Relaxed point defects in Sr3Te2Be2O3 (R32)

Each is one defect in a periodic cell, named by the atoms that it adds and removes. Nearby atoms may have rearranged, and its site needn't be the most stable one. Unless it was free, the lattice is the bulk crystal's, which may come from another functional.

O in place of one Sr atom (Be12O19Sr17Te12, charge -4), loosely relaxed in r2SCAN:
60
Lattice="4.8547 -8.4086 0 2.4274 1.4014 11.1455 -9.7094 -8.4086 0" pbc="T T T"
Sr -0.044 -8.465 0.028
Sr 2.391 -4.256 0.022
Sr -2.364 -4.103 0.025
Te -0.058 -11.292 1.917
Te -4.931 -11.248 1.882
Te -2.521 -6.995 1.889
Te 2.307 -7.029 1.981
Te -0.007 -2.894 1.976
Te -7.23 -6.991 2.309
Sr -4.886 -14.005 3.804
Sr 2.395 -9.874 3.767
Sr -7.339 -9.846 3.817
Sr -2.522 -9.824 3.755
Sr -0.079 -5.649 3.785
Sr -4.85 -5.633 4.056
Be 2.384 -7.028 5.44
O -3.374 -11.382 5.499
Be -4.905 -11.224 5.529
O -0.672 -9.835 5.496
O -3.387 -8.277 5.532
O 1.475 -8.268 5.501
O 3.908 -7.196 5.533
O 1.763 -5.626 5.548
O -0.936 -4.1 5.533
Be -0.054 -2.845 5.53
O -0.674 -1.432 5.529
O -3.131 -14.031 5.642
O 1.494 -11.391 5.57
Be -0.04 -11.24 5.558
O -5.553 -9.831 5.563
Be -0.05 -8.438 5.565
Be 4.813 -8.438 5.607
O -0.953 -7.199 5.581
Be -7.326 -7.021 5.591
Be -2.484 -7.035 5.619
Be 2.383 -4.222 5.629
O 3.909 -4.069 5.6
O 1.479 -2.983 5.632
O 1.481 0.125 5.639
Be -2.482 -12.635 5.696
O -0.95 -12.461 5.71
Be -4.92 -8.426 5.713
Be -2.46 -4.231 5.738
O -5.809 -7.178 5.779
O -3.085 -5.639 5.798
Sr -2.438 -9.858 7.311
Sr 2.397 -9.722 7.323
Sr 0.009 -5.664 7.318
Sr 4.788 -5.663 7.37
Sr 2.353 -1.412 7.391
Sr -4.934 -5.641 7.745
Te -2.708 -12.521 9.114
Te -4.877 -8.715 9.115
Te -1.964 -3.915 9.051
Te -0.061 -8.438 9.24
Te 4.751 -8.375 9.232
Te 2.4 -4.274 9.276
O -4.443 -5.365 9.994
Sr -0.033 -11.79 10.949
Sr -2.942 -6.741 10.944

O in place of one Sr atom (Be12O19Sr17Te12, charge +1, atomic moments summing to 0.5 μB), loosely relaxed in r2SCAN:
60
Lattice="4.8547 -8.4086 0 2.4274 1.4014 11.1455 -9.7094 -8.4086 0" pbc="T T T"
Sr -2.391 -12.672 0.095
Sr -2.396 -4.223 0.088
Te 2.712 -7.187 1.485
Te -4.858 -11.247 1.877
Te 0.005 -11.202 1.911
Te -7.219 -7 1.931
Te -2.436 -7.027 1.909
Te 0.006 -2.907 1.946
Sr -4.79 -14.044 3.756
Sr 2.48 -9.895 3.781
Sr -7.299 -9.821 3.77
Sr -2.456 -9.834 3.785
Sr -0.077 -5.601 3.843
Sr -4.849 -5.608 3.86
O 1.526 -8.268 5.427
O -5.755 -12.483 5.504
Be -4.862 -11.231 5.492
Be -0.006 -11.231 5.544
O -5.486 -9.828 5.516
O -0.632 -9.828 5.542
Be -0.005 -8.427 5.546
O -3.323 -8.277 5.538
O 3.95 -7.177 5.537
Be -7.281 -7.023 5.535
Be -2.43 -7.028 5.542
Be 2.422 -7.021 5.476
O 1.79 -5.622 5.48
O -3.064 -14.03 5.573
Be -2.428 -12.636 5.639
O -3.331 -11.393 5.612
O 1.527 -11.383 5.552
Be -4.854 -8.428 5.6
Be 4.855 -8.422 5.604
O -5.753 -7.179 5.61
O -0.9 -7.18 5.589
O -3.057 -5.627 5.623
Be -2.431 -4.224 5.649
Be 2.422 -4.211 5.556
O -0.9 -4.064 5.599
O 1.535 -2.96 5.582
Be 0.009 -2.817 5.571
O 1.522 0.141 5.571
O -0.9 -12.475 5.699
O -0.634 -1.414 5.669
Sr -2.414 -9.796 7.285
Sr 2.353 -9.826 7.264
Sr -0.008 -5.621 7.335
Sr 4.812 -5.579 7.283
Sr 2.486 -1.382 7.303
Sr -4.843 -5.69 7.395
Te -4.752 -8.492 9.188
Te 0.002 -8.478 9.239
Te 2.385 -4.193 9.231
Te -2.404 -4.141 9.251
Te -2.561 -13.026 9.581
Te 5.171 -8.081 9.578
O 5.775 -6.183 10.57
Sr -2.479 -7.028 11.139
Sr 2.308 -7.018 11.135
Sr 4.772 -2.692 11.127

O in place of one Sr atom (Be12O19Sr17Te12, charge +3, atomic moments summing to 0.6 μB), loosely relaxed in r2SCAN:
60
Lattice="4.8547 -8.4086 0 2.4274 1.4014 11.1455 -9.7094 -8.4086 0" pbc="T T T"
Sr -0.269 -8.374 0.054
Sr -2.519 -4.444 0.064
Sr -2.453 -12.682 0.167
Te -7.539 -7.42 1.59
Te 2.582 -7.186 1.616
Te -0.074 -2.675 1.636
Te -4.999 -11.158 1.824
Te 0.034 -11.148 1.775
Te -2.595 -7.077 1.91
O -2.507 -14 2.335
Sr -4.767 -14.01 3.677
Sr 2.424 -9.894 3.722
Sr -0.083 -5.662 3.73
Sr -5.09 -5.593 3.684
Sr -7.352 -9.915 3.832
Sr -2.505 -9.898 3.78
O 1.439 -11.437 5.426
Be -0.086 -11.271 5.442
O 1.457 -8.318 5.397
O -5.834 -7.24 5.413
O -0.975 -7.213 5.437
Be -2.514 -7.068 5.411
Be 2.368 -7.077 5.443
O -3.16 -5.676 5.428
O 1.721 -5.683 5.428
Be -2.527 -4.285 5.446
O -0.994 -4.111 5.405
O -0.984 -12.51 5.53
Be -4.927 -11.273 5.475
Be -4.922 -8.47 5.531
Be -0.077 -8.458 5.484
Be 2.347 -4.289 5.492
O 3.875 -4.106 5.451
O 1.437 -3.046 5.523
Be -0.092 -2.874 5.515
O -3.119 -14.093 5.558
Be -2.5 -12.687 5.588
O -3.409 -11.45 5.592
O -5.555 -9.878 5.563
O -0.702 -9.867 5.551
Be 4.78 -8.471 5.633
O -3.393 -8.329 5.568
O 3.895 -7.219 5.595
Be -7.352 -7.09 5.552
O -0.703 -1.468 5.669
O 1.459 0.073 5.683
Sr 2.172 -9.945 7.165
Sr -4.875 -5.681 7.204
Sr -0.095 -5.663 7.218
Sr 4.768 -5.562 7.197
Sr -2.483 -9.849 7.26
Sr 2.429 -1.558 7.275
Te -0.014 -8.484 9.169
Te 2.346 -4.291 9.214
Te -2.474 -4.204 9.199
Te -5.124 -8.365 9.298
Te -2.489 -12.922 9.357
Te 7.026 -7.098 10.919
Sr -2.389 -7.093 10.955
Sr 4.791 -2.83 11.083

O in place of one Sr atom (Be12O19Sr17Te12, charge -1, atomic moments summing to 0.6 μB), relaxed in r2SCAN:
60
Lattice="4.8547 -8.4086 0 2.4274 1.4014 11.1455 -9.7094 -8.4086 0" pbc="T T T"
Te 2.431 -6.941 1.146
Te -2.328 -7.062 1.821
Te -4.842 -11.243 1.883
Te 0.063 -11.229 1.855
Te -7.215 -7.001 1.936
Te 0.082 -2.959 1.938
O 2.864 -7.237 3.035
Sr -2.396 -9.842 3.738
Sr 2.534 -9.706 3.713
Sr -4.89 -14.135 3.798
Sr -7.294 -9.816 3.797
Sr -4.799 -5.656 3.775
Sr 0.076 -5.67 3.821
Be 0.045 -11.225 5.415
O -3.3 -8.271 5.439
O -3.034 -14.034 5.544
Be -2.402 -12.632 5.527
O -0.866 -12.471 5.472
O -3.295 -11.382 5.47
O 1.579 -11.372 5.458
Be -4.828 -11.24 5.471
O -5.462 -9.833 5.527
O -0.604 -9.829 5.485
O 1.546 -8.264 5.536
Be -7.247 -7.02 5.494
Be -2.407 -7.022 5.49
Be 2.471 -7.031 5.522
O -3.029 -5.617 5.539
Be -2.385 -4.217 5.541
O -0.848 -4.095 5.545
Be 0.043 -2.835 5.505
O -0.59 -1.43 5.509
O -5.709 -12.498 5.563
Be -4.827 -8.426 5.565
Be 0.021 -8.431 5.582
O -8.143 -8.273 5.582
O -5.718 -7.169 5.55
O -0.875 -7.177 5.575
O 1.834 -5.623 5.555
Be 2.474 -4.222 5.626
O 1.573 -2.975 5.632
Be 4.892 -8.439 5.661
O 3.989 -7.199 5.685
Sr -2.421 -9.834 7.237
Sr 2.444 -9.84 7.252
Sr -4.866 -5.568 7.291
Sr 0.032 -5.623 7.314
Sr 2.497 -1.383 7.336
Sr 4.947 -5.639 7.356
Te -4.738 -8.32 9.071
Te -2.429 -12.523 9.203
Te -0.055 -8.483 9.164
Te 4.822 -8.508 9.188
Te -2.38 -4.207 9.226
Te 2.549 -4.274 9.307
Sr -4.792 -10.869 10.974
Sr 2.304 -7.244 10.96
Sr -0.017 -11.32 11.131
Sr -2.48 -6.998 11.113
Sr 0.094 -2.796 11.129

O in place of one Sr atom (Be12O19Sr17Te12, charge -3, atomic moments summing to 0.6 μB), loosely relaxed in r2SCAN:
60
Lattice="4.8547 -8.4086 0 2.4274 1.4014 11.1455 -9.7094 -8.4086 0" pbc="T T T"
Sr -0.029 -8.463 0.029
Sr 2.381 -4.253 0.03
Sr -2.366 -4.113 0.065
Te -0.08 -11.297 1.912
Te -4.921 -11.244 1.878
Te -2.529 -7.01 1.885
Te 2.295 -7.02 1.977
Te -0.02 -2.897 1.99
Te -7.257 -7.007 2.204
Sr 2.39 -9.854 3.748
Sr -4.901 -14.021 3.803
Sr -7.351 -9.851 3.819
Sr -2.523 -9.832 3.772
Sr -0.076 -5.646 3.796
Sr -4.875 -5.643 3.999
O -3.377 -11.388 5.52
Be -4.909 -11.234 5.534
Be -0.048 -11.247 5.544
O -0.679 -9.841 5.513
O -3.393 -8.28 5.537
O 1.464 -8.267 5.513
O 3.899 -7.196 5.545
Be 2.375 -7.026 5.457
Be -0.056 -2.84 5.537
O -0.69 -1.433 5.527
O -3.132 -14.037 5.629
O 1.486 -11.394 5.557
O -5.554 -9.837 5.573
Be -0.061 -8.441 5.568
Be 4.802 -8.441 5.612
O -0.964 -7.201 5.585
Be -7.336 -7.027 5.589
Be -2.493 -7.038 5.606
O 1.75 -5.625 5.569
Be 2.377 -4.222 5.64
O -0.942 -4.096 5.586
O 3.906 -4.078 5.603
O 1.476 -2.978 5.635
O 1.473 0.123 5.629
Be -2.484 -12.641 5.682
O -0.949 -12.479 5.688
Be -4.924 -8.432 5.696
O -5.814 -7.182 5.747
Be -2.47 -4.233 5.712
O -3.102 -5.639 5.769
Sr -2.455 -9.861 7.321
Sr 2.366 -9.743 7.304
Sr -0.003 -5.677 7.326
Sr 4.79 -5.668 7.374
Sr 2.365 -1.407 7.393
Sr -4.929 -5.634 7.64
Te -2.097 -3.981 9.124
Te -2.635 -12.554 9.163
Te -4.875 -8.624 9.165
Te 4.72 -8.446 9.21
Te -0.071 -8.447 9.267
Te 2.369 -4.261 9.271
O -4.077 -5.173 9.885
Sr -0.034 -11.644 11.016
Sr -2.799 -6.83 11.017

O in place of one Be atom (Be11O19Sr18Te12, charge -2), loosely relaxed in r2SCAN:
60
Lattice="4.8547 -8.4086 0 2.4274 1.4014 11.1455 -9.7094 -8.4086 0" pbc="T T T"
Sr -0.194 -8.322 0.027
Sr -2.445 -4.43 0.009
Sr -9.496 -8.335 0.095
Te -0.007 -2.951 1.704
Te -0.064 -11.222 1.812
Te 2.454 -7.03 1.791
Te -4.887 -11.274 1.869
Te -2.54 -7.079 1.946
Te -7.164 -6.949 1.879
Sr 2.429 -9.847 3.601
Sr -0.033 -5.686 3.728
Sr -2.53 -9.879 3.811
Sr -7.654 -9.74 3.887
Sr -4.867 -5.508 3.87
Sr -4.835 -14.435 4.106
O -0.533 -1.578 4.932
O 1.429 -8.22 5.242
Be 0.014 -2.902 5.32
O 1.558 -11.335 5.422
Be 2.275 -6.943 5.44
O 1.67 -5.548 5.399
Be -4.899 -11.253 5.538
Be 0.043 -11.149 5.524
O -5.511 -9.822 5.51
O -0.686 -9.799 5.498
Be -0.054 -8.41 5.488
O -8.041 -8.118 5.475
Be -7.149 -6.956 5.533
Be -2.461 -7.009 5.526
O -0.896 -4.14 5.487
O -2.959 -13.968 5.638
O -3.339 -11.338 5.613
Be -4.858 -8.428 5.576
O -3.315 -8.288 5.567
O -0.94 -7.153 5.559
O -5.617 -7.086 5.587
O -3.074 -5.594 5.576
Be -2.423 -4.18 5.552
Be 2.453 -4.229 5.591
O 3.986 -4.142 5.588
O 1.535 -2.998 5.638
Be -2.414 -12.557 5.684
O -0.875 -12.387 5.653
O 3.679 -7.125 5.862
Sr 3.098 -9.293 6.843
Sr 2.275 -1.246 7.213
Sr -2.402 -9.806 7.302
Sr -4.821 -5.573 7.338
Sr 0.009 -5.562 7.255
Sr 4.962 -5.981 7.397
O 5.13 -8.462 7.979
Te -4.858 -8.415 9.226
Te 0.06 -8.4 9.155
Te 2.434 -4.254 9.211
Te -2.394 -4.175 9.204
Te -2.392 -12.64 9.256
Te 4.877 -8.412 9.933
Sr -4.833 -11.253 11.094
Sr -0.008 -11.176 11.092
Sr -2.429 -7.081 11.105

O in place of one Be atom (Be11O19Sr18Te12, charge -4), loosely relaxed in r2SCAN:
60
Lattice="4.8547 -8.4086 0 2.4274 1.4014 11.1455 -9.7094 -8.4086 0" pbc="T T T"
Sr 0.008 -8.324 0.025
Sr -2.434 -12.474 0.052
Sr 4.856 -8.424 0.631
Te 2.262 -6.838 1.803
Te -6.988 -6.733 1.834
Te -0.083 -3.218 1.765
Te -4.901 -11.112 1.87
Te 0.022 -11.1 1.949
Te -2.477 -7.046 1.93
O 4.857 -8.59 2.94
Sr -7.663 -9.674 3.639
Sr 0.024 -5.735 3.821
Sr -2.497 -9.868 3.863
Sr 2.926 -9.662 3.868
Sr -4.775 -5.509 3.886
Sr 4.976 -6.599 4.209
O 1.574 -3.074 5.309
O 1.453 -8.25 5.434
O -7.999 -8.084 5.358
O 1.572 -11.345 5.54
Be 0.056 -11.162 5.542
Be 2.48 -4.28 5.53
O -0.894 -4.203 5.487
Be 0.049 -2.99 5.509
O -0.883 -12.4 5.594
Be -4.921 -11.252 5.584
O -3.35 -11.347 5.647
O -5.531 -9.826 5.625
O -0.686 -9.82 5.613
Be -0.043 -8.44 5.588
O -3.33 -8.297 5.587
O -0.949 -7.196 5.639
O -5.592 -7.074 5.644
Be -2.47 -7.024 5.602
Be -7.109 -6.934 5.623
O 1.694 -5.609 5.592
Be -2.419 -4.191 5.634
Be -2.422 -12.57 5.712
Be -4.879 -8.441 5.651
Be 2.302 -6.993 5.731
O -3.071 -5.609 5.696
O 3.991 -4.152 5.666
O -2.942 -13.988 5.864
O -0.455 -1.652 5.876
O 3.674 -7.225 6.241
Sr 1.928 -1.302 7.014
Sr 2.734 -9.411 7.276
Sr -0.063 -5.587 7.324
Sr -2.467 -9.793 7.362
Sr -4.913 -5.532 7.398
Sr 4.848 -5.616 7.471
Te 0.012 -8.329 9.244
Te -2.446 -4.085 9.206
Te 2.317 -4.147 9.197
Te -4.895 -8.327 9.283
Te -2.382 -12.519 9.367
Te 4.952 -8.325 9.569
Sr -4.871 -11.165 11.107
Sr -2.456 -6.96 11.132
Sr -0.063 -2.802 11.14

O in place of one Be atom (Be11O19Sr18Te12, charge -3, atomic moments summing to 0.7 μB), loosely relaxed in r2SCAN:
60
Lattice="4.8547 -8.4086 0 2.4274 1.4014 11.1455 -9.7094 -8.4086 0" pbc="T T T"
Sr -2.407 -12.449 0.043
Sr -2.503 -4.157 0.007
Sr 0.026 -8.285 0.054
Sr 4.905 -8.386 0.422
Te -4.849 -11.105 1.849
Te -0.016 -3.07 1.827
Te -2.448 -6.989 1.945
Te -7.054 -6.764 1.855
Te 2.353 -6.802 1.89
Te 0.041 -11.081 1.969
O 0.019 -0.587 2.764
Sr -7.444 -9.759 3.64
Sr -2.495 -9.859 3.882
Sr 2.78 -9.743 3.924
Sr 0.034 -5.733 3.871
Sr -4.783 -5.508 3.893
Sr 4.965 -6.726 4.196
O -7.982 -8.127 5.257
O 1.549 -3.065 5.301
O 1.544 -11.358 5.536
O 1.447 -8.242 5.455
Be 2.457 -4.268 5.547
O -0.912 -4.187 5.478
Be 0.022 -2.964 5.497
O -0.912 -12.413 5.599
Be -4.927 -11.247 5.574
Be 0.026 -11.175 5.555
O -5.542 -9.82 5.569
O -0.69 -9.818 5.632
Be -4.883 -8.435 5.648
Be -0.051 -8.434 5.624
O -3.334 -8.298 5.606
O -5.611 -7.077 5.646
Be -2.474 -7.024 5.624
Be -7.126 -6.949 5.566
Be -2.435 -4.198 5.64
Be -2.455 -12.592 5.692
O -3.364 -11.352 5.665
O -0.952 -7.186 5.671
O -3.082 -5.612 5.71
O 1.679 -5.599 5.656
O 3.965 -4.13 5.662
O -2.994 -14.016 5.788
Be 2.298 -6.983 5.754
O -0.498 -1.634 5.876
O 3.689 -7.215 6.221
Sr 1.901 -1.282 6.997
Sr 2.719 -9.399 7.317
Sr -2.459 -9.797 7.377
Sr -0.081 -5.558 7.361
Sr -4.907 -5.536 7.401
Sr 4.83 -5.568 7.45
Te -2.441 -4.05 9.221
Te -4.894 -8.328 9.28
Te 0.031 -8.305 9.272
Te 2.344 -4.085 9.253
Te -2.373 -12.535 9.356
Te 4.958 -8.291 9.548
Sr -4.804 -11.133 11.11
Sr -2.431 -6.934 11.127

Te in place of one Sr atom (Be12O18Sr17Te13, charge +2), loosely relaxed in r2SCAN:
60
Lattice="4.8547 -8.4086 0 2.4274 1.4014 11.1455 -9.7094 -8.4086 0" pbc="T T T"
Sr -2.402 -12.579 0.007
Sr -4.833 -8.392 0.002
Te 0 -0.001 -0.001
Te -7.485 -7.107 1.743
Te 2.615 -7.118 1.747
Te 0.017 -2.582 1.742
Te -4.864 -11.209 1.888
Te 0.004 -11.208 1.899
Te -2.419 -6.99 1.905
Sr -4.868 -14.006 3.821
Sr -7.238 -9.795 3.818
Sr -2.432 -9.808 3.832
Sr 2.428 -9.835 3.833
Sr -4.853 -5.579 3.809
Sr -0.018 -5.615 3.823
O -3.054 -14.016 5.535
O 1.524 -8.256 5.536
O -5.752 -7.165 5.506
Be -7.284 -7.012 5.52
Be -2.426 -6.997 5.533
Be 2.428 -7.013 5.525
O -3.066 -5.597 5.541
O 1.797 -5.61 5.501
O -0.905 -4.045 5.491
O 1.524 -2.963 5.521
Be -0.002 -2.8 5.523
Be -2.425 -12.618 5.615
O -0.898 -12.457 5.605
O -3.324 -11.37 5.638
O 1.525 -11.354 5.591
Be -4.854 -11.213 5.565
Be -0.006 -11.204 5.553
O -5.477 -9.809 5.623
O -0.647 -9.804 5.602
Be -4.854 -8.405 5.621
Be -0.007 -8.403 5.606
Be 4.859 -8.408 5.625
O 3.954 -7.165 5.607
O -0.895 -7.147 5.55
Be -2.435 -4.197 5.591
Be 2.427 -4.207 5.577
O 3.954 -4.048 5.574
O -0.628 -1.402 5.638
O 1.532 0.15 5.575
O -3.323 -8.245 5.653
Sr -2.42 -9.806 7.322
Sr 2.394 -9.804 7.327
Sr -4.828 -5.611 7.308
Sr 0.001 -5.594 7.311
Sr 4.862 -5.592 7.323
Sr 2.398 -1.438 7.327
Te -0.026 -8.412 9.24
Te -2.424 -4.186 9.238
Te 2.441 -4.212 9.257
Te -2.422 -12.828 9.404
Te -5.061 -8.308 9.393
Te 5.05 -8.292 9.404
Sr -4.848 -11.214 11.143
Sr 2.39 -7.018 11.141
Sr -0.022 -2.83 11.135

Te in place of one Sr atom (Be12O18Sr17Te13, charge -2), relaxed in r2SCAN:
60
Lattice="4.8547 -8.4086 0 2.4274 1.4014 11.1455 -9.7094 -8.4086 0" pbc="T T T"
Sr -4.837 -8.458 0.039
Sr 0.056 -8.427 0.111
Sr -2.417 -4.171 0.051
Te -0.041 -11.279 1.835
Te -7.239 -7.005 1.826
Te 0.227 -3.191 1.812
Te -4.832 -11.256 1.906
Te -2.42 -7.061 1.895
Te 2.152 -6.519 1.865
Te 3.526 -9.151 2.57
Sr -7.388 -9.819 3.713
Sr -4.865 -5.6 3.707
Sr -4.945 -14.24 3.8
Sr -2.349 -9.882 3.816
Sr -0.166 -5.573 3.967
O -0.986 -12.443 5.38
O -8.221 -8.202 5.419
O -3.038 -5.631 5.406
O 1.506 -3.017 5.411
O -3.119 -13.998 5.525
Be -2.503 -12.594 5.526
Be -4.925 -11.208 5.463
O -5.593 -9.812 5.511
Be -4.932 -8.416 5.548
O -3.394 -8.291 5.497
O -5.775 -7.121 5.518
Be -2.482 -7.058 5.464
Be -7.304 -6.974 5.452
Be 2.413 -4.244 5.499
O 3.943 -4.092 5.481
O -3.388 -11.333 5.585
Be -0.03 -11.241 5.626
O -0.636 -9.834 5.634
O -0.973 -7.234 5.638
O 1.774 -5.633 5.554
Be 4.827 -8.448 5.701
O 3.913 -7.206 5.721
Be 2.384 -7.049 5.71
Be -0.003 -2.829 5.711
Be -0.007 -8.44 5.772
Be -2.463 -4.226 5.761
O -0.938 -4.047 5.759
O 1.428 -8.139 6.121
O 1.344 -11.604 6.152
O -0.355 -1.441 6.216
Sr -4.789 -5.45 7.196
Sr 2.215 -1.403 7.199
Sr -2.464 -9.756 7.286
Sr 4.841 -5.558 7.303
Sr 2.436 -9.872 7.433
Sr 0.081 -5.781 7.39
Te -2.361 -12.576 9.146
Te -4.866 -8.327 9.12
Te 2.429 -4.17 9.205
Te -0.046 -8.464 9.386
Te 4.893 -8.298 9.378
Te -2.337 -4.31 9.361
Sr -4.701 -11.093 10.91
Sr -7.2 -6.933 11.047
Sr 0.038 -11.237 11.142

Te in place of one Sr atom (Be12O18Sr17Te13, charge -4), loosely relaxed in r2SCAN:
60
Lattice="4.8547 -8.4086 0 2.4274 1.4014 11.1455 -9.7094 -8.4086 0" pbc="T T T"
Sr -4.838 -8.434 0.049
Sr 0.227 -8.514 0.41
Te 2.703 -6.465 1.372
Te -0.195 -11.634 1.538
Te 0.05 -2.805 1.792
Te -7.343 -7.074 1.876
Te -2.43 -7.029 1.852
Te -4.801 -11.169 1.965
Te 1.265 -8.881 3.503
Sr -7.305 -9.851 3.734
Sr 0.068 -5.736 3.737
Sr -4.851 -5.61 3.664
Sr -5.009 -14.149 3.811
Sr -1.967 -9.829 3.88
O -0.93 -12.381 5.302
O -3.043 -5.66 5.346
Be -2.438 -7.065 5.409
Be -7.289 -6.979 5.421
O 1.892 -5.635 5.359
O 1.551 -3.015 5.407
O -3.078 -13.985 5.481
Be -2.452 -12.565 5.498
O -5.709 -12.465 5.518
Be -4.844 -11.179 5.476
Be -4.885 -8.418 5.526
O -3.352 -8.305 5.469
O -8.203 -8.225 5.452
O -5.757 -7.138 5.453
Be 2.467 -4.235 5.471
O -3.313 -11.294 5.552
O -5.557 -9.808 5.569
O -0.945 -7.251 5.577
O 3.921 -7.27 5.637
Be 2.363 -7.116 5.623
O -0.866 -4.139 5.609
Be 0.01 -2.884 5.633
Be 0.053 -11.226 5.732
Be 4.837 -8.491 5.704
Be -2.39 -4.287 5.685
Be 0.12 -8.422 5.77
O -0.536 -9.848 6.046
O -0.393 -1.496 6.133
O 1.426 -11.687 6.185
O 1.401 -7.886 6.557
Sr -4.748 -5.438 7.132
Sr 2.223 -1.434 7.213
Sr 0.157 -5.865 7.298
Sr 4.823 -5.632 7.272
Sr 2.38 -9.853 7.433
Sr -2.487 -9.709 7.368
Te -2.412 -12.604 9.01
Te -4.936 -8.198 9.086
Te 2.44 -4.17 9.159
Te 4.866 -8.359 9.348
Te -2.34 -4.394 9.275
Te -0.099 -8.467 9.532
Sr -4.865 -10.868 10.913
Sr -0.159 -11.349 11.043
Sr 7.239 -6.996 11.138
Sr 0.031 -2.845 11.135

Te in place of one Sr atom (Be12O18Sr17Te13, charge +1, atomic moments summing to 0.6 μB), loosely relaxed in r2SCAN:
60
Lattice="4.8547 -8.4086 0 2.4274 1.4014 11.1455 -9.7094 -8.4086 0" pbc="T T T"
Sr -2.413 -12.599 0.007
Sr -0.013 -8.376 0.041
Sr 2.422 -4.209 0
Te -7.476 -7.12 1.739
Te -0.01 -2.57 1.742
Te -4.851 -11.218 1.887
Te 0.001 -11.225 1.901
Te -2.47 -6.983 1.896
Te 2.316 -6.927 1.955
Sr -4.896 -14.018 3.793
Sr -7.262 -9.807 3.806
Sr -2.438 -9.804 3.8
Sr 2.41 -9.778 3.828
Sr -4.858 -5.595 3.825
Sr -0.048 -5.577 3.838
O -3.055 -14.017 5.516
Be -4.853 -11.216 5.526
Be 0.002 -11.206 5.534
O -5.478 -9.813 5.549
O -0.631 -9.804 5.542
O -5.752 -7.169 5.526
Be -7.284 -7.012 5.515
Be -2.426 -7.003 5.527
Be 2.419 -6.999 5.544
O 1.526 -2.95 5.534
Be -0.001 -2.79 5.55
Be -2.423 -12.62 5.602
O -0.893 -12.458 5.619
O -3.323 -11.375 5.606
O 1.531 -11.349 5.581
Be -4.846 -8.415 5.603
Be 0 -8.401 5.609
Be 4.858 -8.4 5.622
O -3.316 -8.255 5.581
O 1.529 -8.252 5.598
O -0.896 -7.151 5.573
O 3.953 -7.157 5.6
O -3.06 -5.598 5.553
O 1.782 -5.6 5.581
Be -2.433 -4.192 5.62
Be 2.419 -4.202 5.604
O -0.903 -4.034 5.572
O 3.95 -4.049 5.564
O -0.632 -1.391 5.618
O 1.532 0.151 5.574
Sr -2.378 -9.827 7.306
Sr 2.425 -9.81 7.333
Sr -4.831 -5.65 7.334
Sr 4.858 -5.585 7.313
Sr 2.454 -1.411 7.323
Sr -0.001 -5.61 7.353
Te -4.763 -8.499 9.189
Te -2.431 -4.192 9.246
Te 2.423 -4.202 9.248
Te 0.03 -8.431 9.255
Te -2.42 -12.852 9.401
Te 5.049 -8.285 9.397
Sr -2.422 -7.042 11.103
Te 7.276 -7.011 11.142
Sr -0.015 -2.817 11.137

Te in place of one Sr atom (Be12O18Sr17Te13, charge -1, atomic moments summing to 0.6 μB), loosely relaxed in r2SCAN:
60
Lattice="4.8547 -8.4086 0 2.4274 1.4014 11.1455 -9.7094 -8.4086 0" pbc="T T T"
Sr -4.851 -8.451 0.039
Sr 0.018 -8.402 0.024
Te 0.218 -3.139 1.824
Te -4.809 -11.264 1.908
Te 0.09 -11.204 1.872
Te -7.326 -7.034 1.859
Te -2.41 -7.047 1.891
Te 2.146 -6.549 1.871
Te 3.11 -9.321 2.416
Sr -4.853 -5.622 3.709
Sr -4.94 -14.14 3.827
Sr -2.333 -9.861 3.842
Sr -7.31 -9.841 3.754
Sr -0.169 -5.559 3.984
O -0.975 -12.444 5.353
O -8.207 -8.214 5.419
Be -7.298 -6.977 5.445
O -3.03 -5.632 5.402
O 1.51 -3.008 5.431
O -3.111 -13.999 5.523
Be -2.488 -12.595 5.525
Be -4.904 -11.198 5.504
O -5.572 -9.806 5.548
O -3.379 -8.287 5.508
O -5.766 -7.122 5.509
Be -2.467 -7.055 5.47
O 1.786 -5.627 5.544
Be 2.414 -4.235 5.524
O 3.946 -4.07 5.511
O -3.371 -11.334 5.595
Be -0.021 -11.245 5.626
O -0.619 -9.834 5.639
Be -4.915 -8.409 5.572
O -0.957 -7.232 5.634
Be 4.839 -8.433 5.704
O 3.927 -7.195 5.653
Be 2.396 -7.045 5.695
Be -0.003 -2.821 5.717
Be 0.009 -8.439 5.773
Be -2.454 -4.231 5.767
O -0.93 -4.046 5.773
O 1.441 -8.128 6.128
O 1.346 -11.62 6.162
O -0.386 -1.426 6.162
Sr -4.787 -5.444 7.203
Sr 2.215 -1.393 7.226
Sr -2.449 -9.756 7.306
Sr 4.847 -5.577 7.309
Sr 2.435 -9.877 7.425
Sr 0.093 -5.788 7.387
Te -4.881 -8.317 9.138
Te -2.351 -12.595 9.172
Te 2.45 -4.168 9.205
Te 4.876 -8.307 9.335
Te -0.044 -8.467 9.405
Te -2.345 -4.319 9.375
Sr -4.71 -11.086 10.897
Sr -7.247 -6.974 11.028
Sr 0.052 -11.253 11.142
Sr 0.035 -2.8 11.131
